Relaxed structures: Si0.5Ge0.375Sn0.125/Si0.9375Ge0.0625 on Si(001)

Each layer is strained to the substrate's lattice, and an alloy is one quasirandom cell.

A superlattice of the two layers (Ge21Si68Sn7), relaxed in r2SCAN:
96
Lattice="7.682 0 0 0 7.682 0 0 0 33.7727" pbc="T T T"
Ge 7.601 0.053 0.613
Ge 3.919 0.03 0.665
Ge 0.015 3.805 0.697
Si 3.812 3.831 0.739
Si 5.783 0.15 2.088
Ge 5.743 3.711 2.102
Ge 1.919 3.838 2.21
Sn 1.895 7.67 2.224
Sn 5.859 5.803 3.539
Si 5.78 1.898 3.628
Si 1.794 5.657 3.703
Ge 1.919 2.002 3.78
Si 7.63 1.931 5.085
Ge 3.915 1.927 5.151
Si 0.054 5.748 5.204
Sn 3.768 5.762 5.215
Si 0.006 0.039 6.5
Si 7.64 3.802 6.497
Si 3.844 0.108 6.679
Si 3.889 3.741 6.666
Si 5.81 0.015 7.949
Si 1.879 0.057 7.934
Ge 1.877 3.787 7.926
Si 5.813 3.832 7.948
Ge 1.815 5.792 9.302
Si 5.87 5.751 9.26
Ge 1.875 1.894 9.413
Ge 5.803 1.941 9.382
Si 7.68 1.93 10.797
Ge 3.834 1.965 10.827
Sn 3.888 5.739 10.825
Si 7.632 5.752 10.766
Ge 7.595 0.017 12.138
Ge 0.005 3.821 12.198
Ge 3.944 0.112 12.332
Si 3.81 3.748 12.377
Si 5.834 0.153 13.694
Ge 5.774 3.69 13.674
Ge 1.879 3.817 13.769
Sn 1.864 7.662 13.793
Sn 5.865 5.782 15.115
Si 5.829 1.902 15.231
Si 1.787 5.638 15.263
Ge 1.873 1.993 15.355
Ge 3.904 1.926 16.68
Si 7.639 1.933 16.727
Si 0.06 5.726 16.781
Sn 3.762 5.74 16.777
Si 0.017 0.005 18.087
Si 7.667 3.815 18.131
Si 3.837 0.108 18.205
Si 3.869 3.717 18.231
Si 1.901 0.041 19.509
Si 5.792 0.006 19.488
Si 1.906 3.789 19.498
Si 5.789 3.82 19.54
Si 1.923 5.751 20.813
Si 1.894 1.922 20.899
Si 5.793 1.902 20.883
Si 5.767 5.766 20.853
Si 3.844 1.917 22.21
Si 0.015 5.756 22.197
Si 3.833 5.757 22.195
Si 0 1.919 22.255
Si 0.001 3.847 23.579
Si 3.843 3.841 23.568
Si 0.027 7.67 23.56
Si 3.817 7.676 23.551
Si 1.921 0 24.927
Si 1.921 3.84 24.929
Si 5.764 3.842 24.932
Ge 5.763 7.679 24.929
Si 1.919 1.917 26.289
Si 5.763 1.944 26.313
Si 5.784 5.739 26.295
Si 1.899 5.765 26.271
Ge 3.837 5.763 27.649
Si 0.007 1.922 27.661
Si 3.833 1.923 27.655
Si 0.004 5.765 27.654
Si 3.842 0.02 29.028
Si 0.012 3.848 29.007
Si 3.826 3.826 29.019
Si 7.677 7.681 29.024
Si 5.758 3.844 30.334
Si 5.753 0.006 30.391
Si 1.92 3.859 30.379
Si 1.924 7.674 30.375
Si 1.928 1.927 31.696
Si 5.745 1.956 31.713
Si 5.751 5.735 31.716
Si 1.925 5.766 31.765
Si 0.007 1.949 33.006
Si 3.822 1.971 33.076
Si 3.861 5.73 33.118
Si 7.655 5.751 33.084
